Relaxed structures: I4/mmm Nd2O2Te(103) on F-43m GaAs(110)

2 cells of Nd2O2Te(103) on 3 of GaAs(110), with [010] along [1-10]; the film is strained by −1.2% and −4.2% in the plane and +3.0% along its normal. The learned potential PET-MAD placed the film on the substrate, for up to three pairs of terminations. DFT then relaxed up to 6 Å on each side of the interface, with the rest of the substrate held and the rest of the film rigid, and the same atoms of each slab alone.

The interface (36 As, 36 Ga, 28 Nd, 28 O and 14 Te atoms), relaxed in r2SCAN+rVV10:
142
Lattice="3.9949 0 0 0 16.9491 0 0 0 57.6" pbc="T T F"
As 3.987 1.229 6.521
As 3.987 6.878 6.521
As 3.987 12.528 6.521
Ga 1.99 2.421 7.19
Ga 1.99 8.071 7.19
Ga 1.99 13.72 7.19
Ga 3.994 0.015 8.674
Ga 3.994 5.665 8.674
Ga 3.994 11.314 8.674
As 1.995 4.246 8.774
As 1.995 9.896 8.774
As 1.995 15.546 8.774
As 3.994 1.387 10.74
As 3.994 7.037 10.74
As 3.994 12.687 10.74
Ga 1.997 2.811 10.772
Ga 1.997 8.46 10.772
Ga 1.997 14.11 10.772
Ga 0 0 12.753
As 1.998 4.237 12.753
Ga 0 5.65 12.753
As 1.998 9.887 12.753
Ga 0 11.299 12.753
As 1.998 15.537 12.753
As 0 1.412 14.751
Ga 1.998 2.825 14.751
As 0 7.062 14.751
Ga 1.998 8.475 14.751
As 0 12.712 14.751
Ga 1.998 14.124 14.751
Ga 0 0 16.748
As 1.998 4.237 16.748
Ga 0 5.65 16.748
As 1.998 9.887 16.748
Ga 0 11.299 16.748
As 1.998 15.537 16.748
As 0 1.412 18.746
Ga 1.998 2.825 18.746
As 0 7.062 18.746
Ga 1.998 8.475 18.746
As 0 12.712 18.746
Ga 1.998 14.124 18.746
Ga 0 0 20.743
As 1.998 4.237 20.743
Ga 0 5.65 20.743
As 1.998 9.887 20.743
Ga 0 11.299 20.743
As 1.998 15.537 20.743
As 0 1.412 22.741
Ga 1.998 2.825 22.741
As 0 7.062 22.741
Ga 1.998 8.475 22.741
As 0 12.712 22.741
Ga 1.998 14.124 22.741
Ga 0.053 5.616 24.7
As 2.021 9.911 24.702
As 2.021 15.565 24.741
Ga 0.01 0.028 24.783
As 2.034 4.189 24.768
Ga 0.021 11.316 24.755
As 0.169 7.132 26.627
Ga 2.207 8.547 26.705
As 0.082 12.738 26.744
Ga 2.04 14.13 26.714
Ga 1.926 2.803 26.819
As 3.919 1.37 26.894
Ga 3.93 5.323 28.147
Ga 0.477 11.19 28.626
As 2.47 9.824 28.715
As 1.786 15.254 28.846
Ga 3.76 16.67 28.767
As 1.921 4.182 28.912
O 3.605 0.152 30.67
O 1.24 8.121 30.995
Te 1.065 11.912 31.384
Nd 3.481 14.668 31.53
Nd 3.238 9.039 31.571
Nd 1.582 0.864 31.673
Nd 1.361 6.007 31.749
Te 3.525 3.382 32.028
O 1.486 15.604 32.334
O 3.34 6.907 32.479
O 3.445 14.137 33.815
O 1.402 5.703 34.047
Nd 1.454 15.039 34.629
Te 3.431 0.727 34.713
Te 1.463 9.308 34.66
Nd 3.457 11.95 34.722
Nd 1.435 3.491 34.758
Nd 3.4 6.581 34.764
O 1.452 12.873 35.466
O 3.429 4.405 35.554
O 1.444 3.028 37.028
O 3.441 11.503 37.028
Nd 1.442 0.766 37.783
Nd 3.441 3.986 37.779
Te 1.443 6.613 37.778
Nd 3.44 9.241 37.783
Nd 1.444 12.461 37.779
Te 3.441 15.088 37.778
O 3.44 1.72 38.537
O 1.442 10.195 38.537
O 1.444 0.367 40.058
O 3.441 8.842 40.058
Nd 3.441 1.325 40.809
Te 1.443 3.952 40.808
Nd 3.44 6.58 40.813
Nd 1.444 9.8 40.809
Te 3.441 12.427 40.808
Nd 1.442 15.055 40.813
O 1.442 7.534 41.568
O 3.44 16.009 41.568
O 3.441 6.181 43.088
O 1.444 14.655 43.088
Te 1.443 1.291 43.839
Nd 3.44 3.919 43.844
Nd 1.444 7.139 43.84
Te 3.441 9.766 43.839
Nd 1.442 12.393 43.844
Nd 3.441 15.613 43.84
O 1.442 4.873 44.598
O 3.44 13.348 44.598
O 3.44 3.538 46.161
O 1.442 12.013 46.161
Nd 3.437 1.325 46.883
Nd 1.44 9.8 46.883
Nd 1.441 4.477 46.975
Te 3.439 7.136 46.976
Nd 3.438 12.952 46.975
Te 1.441 15.611 46.976
O 1.441 2.231 47.71
O 3.438 10.705 47.71
O 3.438 0.921 49.24
O 1.441 9.396 49.24
Nd 1.439 1.867 50.008
Te 3.436 4.503 50.036
Nd 3.437 10.341 50.008
Te 1.438 12.978 50.036
Nd 1.435 7.229 50.082
Nd 3.432 15.704 50.082
O 3.437 8.136 50.819
O 1.44 16.611 50.819

The strained slab of I4/mmm Nd2O2Te(103) alone (28 Nd, 28 O and 14 Te atoms), relaxed in r2SCAN+rVV10:
70
Lattice="3.9949 0 0 0 16.9491 0 0 0 33.6" pbc="T T F"
O 1.592 8.349 6.888
O 3.589 16.824 6.888
Nd 1.592 0.755 7.632
Nd 3.589 9.229 7.632
Te 3.589 3.519 7.693
Nd 1.592 6.178 7.738
Te 1.591 11.994 7.693
Nd 3.589 14.653 7.738
O 3.589 7.09 8.461
O 1.592 15.564 8.461
O 1.592 5.787 9.987
O 3.589 14.261 9.987
Te 3.59 0.864 10.679
Nd 1.592 3.557 10.706
Te 1.592 9.338 10.679
Nd 3.59 12.031 10.706
Nd 3.589 6.659 10.762
Nd 1.592 15.133 10.762
O 3.59 4.468 11.502
O 1.592 12.943 11.502
O 1.592 3.108 13.016
O 3.59 11.583 13.016
Nd 1.591 0.847 13.771
Nd 3.59 4.067 13.767
Te 1.592 6.694 13.766
Nd 3.588 9.321 13.771
Nd 1.593 12.541 13.767
Te 3.59 15.168 13.766
O 3.588 1.801 14.525
O 1.591 10.275 14.525
O 1.592 0.448 16.046
O 3.59 8.922 16.046
Nd 3.59 1.406 16.798
Te 1.592 4.033 16.797
Nd 3.588 6.66 16.802
Nd 1.593 9.88 16.798
Te 3.59 12.507 16.797
Nd 1.591 15.135 16.802
O 1.591 7.614 17.556
O 3.588 16.089 17.556
O 3.59 6.261 19.077
O 1.592 14.736 19.077
Te 1.592 1.372 19.827
Nd 3.588 3.999 19.832
Nd 1.593 7.219 19.828
Te 3.59 9.846 19.827
Nd 1.591 12.474 19.832
Nd 3.59 15.694 19.828
O 1.591 4.954 20.586
O 3.588 13.428 20.586
O 3.589 3.619 22.149
O 1.591 12.093 22.149
Nd 3.586 1.406 22.871
Nd 1.589 9.88 22.871
Nd 1.589 4.558 22.963
Te 3.587 7.217 22.964
Nd 3.587 13.032 22.963
Te 1.59 15.691 22.964
O 1.59 2.311 23.699
O 3.587 10.786 23.699
O 3.587 1.002 25.228
O 1.589 9.476 25.228
Nd 1.588 1.947 25.997
Te 3.584 4.584 26.025
Nd 3.585 10.422 25.997
Te 1.587 13.058 26.025
Nd 1.583 7.309 26.07
Nd 3.581 15.784 26.07
O 3.586 8.217 26.807
O 1.589 16.692 26.807
